Relaxed structures from a DFT study of interstitial O in amorphous In-Ga-Zn oxide (In:Ga:Zn = 1:4:1)

They can include metastable forms and reference structures, such as a clean host or a free molecule. Learned potentials proposed many of the starting structures, and made any amorphous part.

A periodic cell (Ga48In12O103Zn12, charge -2), relaxed in HSE06:
175
Lattice="12.8658 0 0 0 12.8658 0 0 0 12.8658" pbc="T T T"
O 10.326 1.586 0.103
O 4.714 6.516 0.274
O 12.503 3.519 0.371
Ga 9.77 6.696 0.385
O 7.464 1.922 0.476
O 4.288 0.581 0.645
Ga 8.817 0.66 0.647
In 6.665 7.16 0.716
Ga 4.254 11.476 0.697
Ga 8.026 3.857 0.792
Zn 4.721 4.605 0.825
O 1.799 6.934 0.774
O 11.542 7.008 0.846
Zn 3.431 8.014 0.769
Zn 7.661 10.33 0.78
O 9.704 4.805 0.969
O 0.275 9.285 0.952
O 2.31 11.706 0.987
Zn 11.988 5.16 1.236
Ga 5.795 1.537 1.274
Ga 11.573 2.214 1.319
In 2.016 0.883 1.427
O 6.729 5.144 1.498
O 6.369 9.061 1.491
O 12.8 0.93 1.806
O 3.076 4.349 1.819
Ga 1.899 5.697 2.119
O 9.095 10.03 2.1
O 9.06 6.966 2.222
O 5.386 3.009 2.252
O 9.3 0.379 2.433
O 3.53 8.936 2.544
O 4.583 11.287 2.514
Ga 12.471 9.575 2.578
O 11.712 11.312 2.576
O 6.469 0.497 2.699
O 8.171 3.354 2.693
Ga 9.886 11.535 2.714
O 10.978 2.998 2.843
O 0.293 5.154 2.765
Zn 2.593 10.776 2.801
Ga 5.297 9.323 2.979
O 2.444 2.032 3.057
In 9.464 5.021 3.117
Ga 9.488 8.491 3.064
Ga 3.812 3.276 3.237
Ga 12.801 12.627 3.246
Ga 6.541 4.236 3.336
O 2.671 6.673 3.48
O 11.193 8.803 3.638
O 1.114 9.793 3.579
O 1.717 12.494 3.555
In 8.066 1.492 3.854
O 5.663 7.601 3.86
Ga 5.583 12.24 3.905
O 4.836 4.697 3.988
Ga 4.299 6.386 4.224
Ga 2.029 8.294 4.151
O 6.301 10.524 4.162
O 7.603 5.515 4.333
Ga 2.792 0.863 4.545
Ga 11.312 2.209 4.451
O 8.341 8.618 4.534
O 9.398 11.419 4.521
O 11.785 0.379 4.633
O 10.68 5.638 4.58
O 4.256 2.04 4.692
O 0.415 7.491 4.704
In 12.822 5.438 4.832
O 6.906 3.03 4.957
Ga 7.186 7.219 5.024
Ga 7.911 10.362 4.976
O 4.008 12.277 5.023
O 9.651 1.987 5.206
O 6.763 0.338 5.298
O 12.497 3.258 5.324
O 3.24 9.15 5.319
Ga 12.023 8.674 5.456
Ga 10.876 11.852 5.6
Ga 5.714 1.883 5.769
O 12.092 10.535 5.815
O 1.75 4.801 5.949
O 3.775 6.591 5.933
O 1.881 1.456 6.119
Zn 7.679 4.439 6.127
Ga 3.44 10.851 6.068
Ga 1.112 3.156 6.38
Ga 10.22 6.016 6.362
O 10.625 8.031 6.477
O 8.47 6.709 6.556
O 6.205 7.698 6.553
Ga 4.421 8.233 6.606
O 1.739 11.417 6.605
O 7.997 10.597 6.777
O 9.441 4.29 6.941
O 11.989 5.769 6.888
Ga 9.73 2.485 7.017
O 0.438 8.562 7.027
Zn 7.906 12.681 7
O 4.742 10.067 7.111
O 10.152 12.504 7.112
Zn 9.071 8.815 7.175
Ga 2.733 5.881 7.285
Ga 1.82 0.207 7.457
O 5.207 2.215 7.481
O 6.48 5.021 7.539
Ga 0.476 10.31 7.479
O 8.24 1.636 7.671
Ga 7.199 6.742 7.947
Ga 12.734 7.076 7.923
O 11.217 1.96 7.967
O 3.561 4.421 8.116
O 0.941 3.161 8.238
O 3.691 7.557 8.158
O 3.447 12.586 8.225
In 6.409 10.369 8.301
O 6.363 12.489 8.267
Ga 11.384 12.745 8.441
Ga 5.359 3.956 8.486
O 7.674 8.631 8.549
O 0.427 0.286 8.616
O 1.393 6.237 8.584
O 11.993 10.859 8.612
Ga 4.944 0.83 8.733
Ga 12.113 3.166 8.997
O 1.866 10.028 8.989
Ga 2.486 3.468 9.236
O 11.741 7.638 9.387
Ga 2.99 8.597 9.442
Ga 7.941 1.706 9.467
O 3.496 2.02 9.628
O 11.26 4.648 9.607
O 7.993 6.37 9.591
Ga 3.073 11.359 9.574
O 6.376 2.666 9.704
O 4.299 9.996 9.885
O 9.286 2.794 10.088
O 10.875 0.037 10.211
O 5.209 4.934 10.206
In 9.061 4.8 10.307
In 11.882 9.661 10.328
O 6.883 10.447 10.386
O 5.075 0.163 10.534
Ga 11.647 6.202 10.527
O 8.087 0.274 10.609
Zn 1.747 6.14 10.575
In 8.201 8.328 10.605
In 0.389 0.173 10.738
O 12.523 2.244 10.659
O 9.825 9.765 10.675
O 1.934 4.153 10.845
O 3.087 7.459 10.861
Zn 9.543 11.646 11.04
O 2.354 12.209 11.015
Ga 6.613 12.161 11.022
Zn 10.544 1.758 11.071
Zn 4.803 6.596 11.07
Ga 6.088 3.693 11.218
O 10.059 6.26 11.415
O 6.098 8.076 11.387
O 0.615 8.754 11.352
Ga 5.278 9.716 11.465
In 3.718 1.38 11.579
O 12.597 11.344 11.618
O 0.16 6.052 11.673
Ga 0.769 3.207 11.872
O 7.656 4.345 11.894
O 1.747 1.671 12.354
O 4.95 2.972 12.443
In 1.426 10.435 12.404
O 3.693 9.815 12.631
O 5.877 11.253 12.57
O 8.412 7.859 12.679
O 8.65 11.835 12.838
Ga 0.253 7.627 12.852
